Relaxed point defects in Ag11V4O16 (P-1)

Each is one defect in a periodic cell, named by the atoms that it adds and removes. Nearby atoms may have rearranged, and its site needn't be the most stable one. Unless it was free, the lattice is the bulk crystal's, which may come from another functional.

One O vacancy (Ag22O31V8), relaxed in r2SCAN:
61
Lattice="-0.0624 10.0179 -0.0054 -4.2994 0.0234 9.3155 9.835 4.9404 -0.2258" pbc="T T T"
Ag 4.725 7.485 -0.1
Ag 1.776 2.695 0.805
Ag 6.763 5.238 0.787
Ag 1.794 7.607 0.843
O 3.532 5.791 0.86
O 8.221 8.352 0.86
Ag 6.709 10.162 0.865
O 3.336 10.766 0.94
O 7.525 12.199 1.229
O 5.095 3.706 1.859
O 5.096 8.874 1.932
O 0.165 1.551 2.15
V 3.747 4.752 2.212
O 0.202 6.381 2.186
V 8.581 7.394 2.195
V 3.657 9.786 2.29
O 2.339 3.813 2.554
O 7.272 6.301 2.552
O 2.316 8.742 2.644
V -1.272 6.936 2.743
Ag 5.679 12.609 3.545
O 4.029 5.721 3.596
O 3.922 10.825 3.648
Ag 5.575 7.68 3.657
O -1.084 8.287 3.724
Ag 0.662 10.312 3.745
O -1.004 3.548 3.796
Ag 0.91 5.23 3.832
Ag 7.63 4.98 4.481
Ag -2.142 5.083 4.616
Ag 2.693 7.508 4.618
Ag 2.636 12.458 4.591
O 6.435 11.465 5.219
Ag 4.636 4.629 5.381
O 6.201 6.532 5.394
Ag 4.525 9.71 5.417
Ag -0.341 2.305 5.535
O 1.143 9.189 5.51
O 1.44 4.069 5.589
Ag -0.271 7.293 5.561
O -2.04 3.728 6.534
O 3.006 6.177 6.518
O -2.011 8.692 6.605
O 2.876 11.065 6.569
V 6.479 7.594 6.737
V 6.553 12.501 6.682
V 1.697 5.134 6.928
V 1.465 10.158 6.915
O 5.067 13.296 6.954
O 5.078 8.514 7.07
O 0.279 6.06 7.245
O 0.157 11.23 7.315
O -2.962 1.696 8.304
O 2.048 4.178 8.321
O -2.918 6.64 8.264
Ag 3.478 7.343 8.316
O 1.693 9.12 8.257
Ag 3.455 12.298 8.318
Ag -1.452 4.722 8.377
Ag -1.58 9.779 8.427
Ag 0.415 2.535 9.198
